Relaxed surfaces of N9Zr8In2 (R-3m)

Miller indices refer to the conventional cell with roughly a = 3.2 Å, c = 85.5 Å. A slab's termination, or an adsorbate's site, needn't be the most stable one. Unless it was free, the lattice is the bulk crystal's, which may come from another functional.

A (0001) slab (2 In, 9 N and 8 Zr atoms), relaxed in r2SCAN:
19
Lattice="3.2428 0 0 -1.6214 2.8083 0 0 0 40.411" pbc="T T F"
In 0 0 7.492
N 0 0 9.782
Zr 0 1.872 10.744
N 1.621 0.936 12.195
Zr 0 0 13.545
N 0 1.872 14.772
Zr 1.621 0.936 16.173
N 0 1.872 17.57
Zr 0 0 18.895
N 1.621 0.936 20.206
Zr 0 1.872 21.516
N 0 0 22.841
Zr 1.621 0.936 24.238
N 0 0 25.639
Zr 0 1.872 26.866
N 1.621 0.936 28.216
Zr 0 0 29.667
N 0 1.872 30.629
In 0 1.872 32.919

A (10-11) slab (8 In, 36 N and 32 Zr atoms), relaxed in r2SCAN:
76
Lattice="3.2428 0 0 -1.6214 28.5144 0 0 0 29.2985" pbc="T T F"
Zr 0 4.033 7.872
N 1.621 5.476 8.504
In 0 16.304 8.543
N 1.621 2.649 8.588
N 0 18.482 8.71
Zr 0 6.707 9.475
Zr 0 1.487 9.639
Zr 1.621 19.26 9.64
N 1.621 8.093 10.215
N 1.621 0.114 10.473
Zr 1.621 4.123 10.455
N 0 20.733 10.73
Zr 0 9.415 11.191
N 0 5.568 11.276
N 0 2.754 11.373
In 1.621 15.918 11.423
N 1.621 18.263 11.493
Zr 1.621 27.423 11.504
Zr 1.621 21.881 11.68
N 1.621 10.597 11.933
Zr 1.621 6.869 12.225
In 1.621 12.877 12.152
Zr 1.621 1.529 12.384
N 0 26.122 12.354
Zr 0 19.136 12.483
N 0 23.206 12.466
N 0 8.305 13.004
N 0 0.154 13.199
Zr 0 4.222 13.226
Zr 1.621 24.684 13.258
N 1.621 20.669 13.395
Zr 1.621 9.739 13.915
N 1.621 5.598 14.126
N 1.621 2.877 14.208
Zr 0 27.419 14.242
In 0 16.004 14.324
N 0 18.296 14.412
Zr 0 22.007 14.422
Zr 0 6.969 14.877
N 0 10.679 14.886
In 0 12.971 14.975
Zr 0 1.557 15.056
N 1.621 26.099 15.091
N 1.621 23.377 15.172
Zr 1.621 19.236 15.384
N 1.621 8.307 15.903
Zr 1.621 4.291 16.04
N 1.621 0.307 16.1
Zr 0 24.753 16.072
N 0 20.67 16.294
N 0 5.769 16.832
Zr 0 9.839 16.816
N 0 2.854 16.945
Zr 1.621 27.446 16.915
In 1.621 16.098 17.147
Zr 1.621 22.107 17.073
N 1.621 18.378 17.366
Zr 1.621 7.094 17.619
Zr 1.621 1.553 17.795
N 1.621 10.712 17.806
In 1.621 13.057 17.876
N 0 26.221 17.926
N 0 23.407 18.022
Zr 0 19.561 18.108
N 0 8.242 18.569
N 0 0.346 18.825
Zr 1.621 24.852 18.844
N 1.621 20.883 19.084
Zr 1.621 9.715 19.659
Zr 0 27.488 19.66
Zr 0 22.269 19.824
N 0 10.493 20.589
N 1.621 26.326 20.71
In 0 12.672 20.755
N 1.621 23.499 20.795
Zr 0 24.943 21.427

A (01-12) slab (8 In, 36 N and 32 Zr atoms), relaxed in r2SCAN:
76
Lattice="3.2428 0 0 0 28.5604 0 0 0 28.8089" pbc="T T F"
In 0 16.163 7.013
N 0 18.294 7.483
Zr 1.621 3.81 8.036
Zr 1.621 18.98 8.486
N 0 2.361 8.612
N 0 5.183 8.809
Zr 1.621 1.102 9.542
N 0 20.337 9.711
Zr 1.621 6.312 9.896
In 1.621 15.51 9.983
N 1.621 17.803 10.226
N 0 28.214 10.237
Zr 0 3.644 10.615
N 0 7.618 10.769
Zr 1.621 21.387 10.771
Zr 1.621 26.912 11.143
Zr 0 18.58 11.309
N 1.621 2.19 11.392
N 1.621 5.001 11.576
N 0 22.624 11.685
Zr 1.621 8.832 11.873
N 0 25.534 11.86
Zr 0 0.873 12.279
N 1.621 19.999 12.353
Zr 1.621 24.015 12.62
Zr 0 6.201 12.65
N 0 9.942 12.725
In 0 15.232 12.825
N 1.621 27.985 12.952
N 0 17.536 13.133
In 0 12.167 13.174
Zr 1.621 3.467 13.384
Zr 0 21.233 13.513
N 1.621 7.552 13.566
Zr 0 26.638 13.868
N 0 2.031 14.225
Zr 1.621 18.383 14.19
N 0 4.746 14.413
N 1.621 22.526 14.396
Zr 0 8.888 14.619
N 1.621 25.24 14.583
Zr 1.621 0.634 14.941
N 0 19.72 15.243
Zr 1.621 6.039 15.296
Zr 0 23.804 15.425
In 1.621 15.104 15.635
N 1.621 9.736 15.676
N 0 27.847 15.857
In 1.621 12.039 15.984
N 1.621 17.329 16.084
Zr 0 3.257 16.189
Zr 1.621 21.071 16.159
N 0 7.272 16.456
Zr 1.621 26.398 16.529
N 1.621 1.738 16.948
Zr 0 18.44 16.936
N 1.621 4.648 17.124
N 0 22.271 17.233
N 0 25.082 17.417
Zr 1.621 8.692 17.5
Zr 0 0.36 17.665
Zr 0 5.885 18.037
N 1.621 19.654 18.04
Zr 1.621 23.628 18.194
N 0 9.469 18.583
N 1.621 27.618 18.572
In 0 11.762 18.826
Zr 0 20.96 18.913
N 1.621 6.935 19.098
Zr 0 26.169 19.267
N 1.621 22.089 20
N 1.621 24.91 20.197
Zr 0 8.292 20.323
Zr 0 23.462 20.772
N 1.621 8.978 21.326
In 1.621 11.108 21.796

A (10-14) slab (8 In, 36 N and 32 Zr atoms), relaxed in r2SCAN with the first 44 atoms held:
76
Lattice="3.2428 0 0 0 28.7439 0 0 0 29.9717" pbc="T T F"
Zr 1.621 7.221 11.797
N 1.621 21.165 11.853
Zr 0 27.927 11.909
Zr 1.621 1.914 12.494
N 0 8.677 12.55
Zr 0 22.62 12.606
N 1.621 26.74 13.009
Zr 0 4.727 13.069
N 0 18.89 13.096
Zr 1.621 10.24 13.289
In 0 16.634 13.393
N 1.621 23.963 13.374
N 0 0.732 13.594
N 1.621 6.244 13.814
In 0 13.573 13.795
Zr 1.621 19.967 13.899
N 0 11.317 14.091
Zr 0 25.48 14.119
N 1.621 3.467 14.178
Zr 0 7.587 14.581
N 0 21.531 14.638
Zr 1.621 28.293 14.693
Zr 0 2.28 15.279
N 1.621 9.042 15.334
Zr 1.621 22.986 15.39
N 0 27.106 15.793
Zr 1.621 5.093 15.853
N 1.621 19.256 15.881
Zr 0 10.606 16.073
In 1.621 17 16.177
N 0 24.329 16.158
N 1.621 1.097 16.378
N 0 6.61 16.598
In 1.621 13.939 16.579
Zr 0 20.333 16.683
N 1.621 11.683 16.876
Zr 1.621 25.846 16.903
N 0 3.833 16.963
Zr 1.621 7.953 17.366
N 1.621 21.897 17.422
Zr 0 28.659 17.478
Zr 1.621 2.646 18.063
N 0 9.408 18.119
Zr 0 23.352 18.175
Zr 0 3.947 7.798
N 1.621 5.455 8.253
N 1.621 2.65 8.661
Zr 0 6.787 9.096
N 1.621 8.244 9.716
Zr 0 1.565 9.828
Zr 1.621 4.321 10.341
N 1.621 18.586 10.332
In 1.621 16.431 10.537
Zr 0 9.645 10.597
N 1.621 0.265 10.766
N 0 5.847 11.018
In 1.621 13.196 11.013
Zr 0 19.554 11.095
N 1.621 10.867 11.218
N 0 3.065 11.402
N 1.621 27.508 18.57
N 0 19.706 18.754
Zr 1.621 11.019 18.877
In 0 17.377 18.959
N 1.621 24.726 18.954
N 0 1.564 19.206
In 0 14.142 19.435
Zr 1.621 20.928 19.375
N 0 11.987 19.64
Zr 0 26.252 19.63
Zr 1.621 0.264 20.144
N 0 22.329 20.256
Zr 1.621 23.786 20.876
N 0 27.923 21.311
N 0 25.118 21.719
Zr 1.621 26.626 22.173

A (10-17) slab (8 In, 36 N and 32 Zr atoms), relaxed in r2SCAN with the first 46 atoms held:
76
Lattice="3.2428 0 0 -1.6214 29.2426 0 0 0 30.4904" pbc="T T F"
N 0 9.068 12.081
In 0 17.07 12.162
Zr 1.621 20.436 12.349
Zr 1.621 28.8 12.347
Zr 1.621 2.331 12.67
Zr 1.621 10.695 12.668
In 0 14.061 12.854
N 0 22.063 12.935
Zr 0 5.186 12.974
N 0 11.843 13.364
Zr 1.621 23.583 13.546
N 1.621 6.767 13.571
N 0 27.722 13.555
N 0 1.259 13.877
N 1.621 4.037 14.198
Zr 0 8.177 14.207
N 0 24.993 14.183
N 1.621 19.917 14.389
N 1.621 9.697 14.818
Zr 1.621 26.574 14.78
In 1.621 17.699 14.899
Zr 1.621 0.186 15.084
Zr 0 21.065 15.086
Zr 0 2.96 15.407
Zr 0 11.324 15.405
In 1.621 14.69 15.591
Zr 1.621 5.815 15.711
N 1.621 22.692 15.672
N 1.621 12.472 16.101
N 0 7.396 16.308
Zr 0 24.212 16.283
N 1.621 28.352 16.292
N 1.621 1.888 16.614
N 0 4.667 16.935
Zr 1.621 8.806 16.944
N 1.621 25.622 16.92
N 0 20.546 17.126
Zr 0 27.203 17.517
N 0 10.327 17.555
In 0 18.329 17.636
Zr 0 0.816 17.821
Zr 1.621 21.694 17.823
Zr 1.621 3.589 18.143
Zr 1.621 11.953 18.141
In 0 15.319 18.328
N 0 23.321 18.409
Zr 0 3.908 7.805
N 1.621 5.452 8.116
N 1.621 2.699 8.786
Zr 0 6.852 8.835
N 1.621 8.359 9.319
Zr 0 9.838 10.046
Zr 0 1.726 10.05
In 1.621 13.388 10.111
Zr 1.621 4.519 10.301
N 1.621 11.11 10.548
N 0 6.106 10.834
N 1.621 0.524 11.105
N 0 3.372 11.473
Zr 1.621 7.54 11.503
N 0 19.29 11.804
N 0 13.099 18.687
Zr 1.621 24.849 18.987
N 0 29.017 19.017
N 0 2.623 19.385
N 0 26.283 19.656
N 1.621 21.279 19.943
Zr 1.621 27.87 20.189
Zr 1.621 1.421 20.44
In 1.621 19.001 20.379
Zr 0 22.551 20.444
N 1.621 24.03 21.171
N 0 0.448 21.704
Zr 0 25.537 21.656
N 1.621 26.937 22.374
Zr 0 28.481 22.686
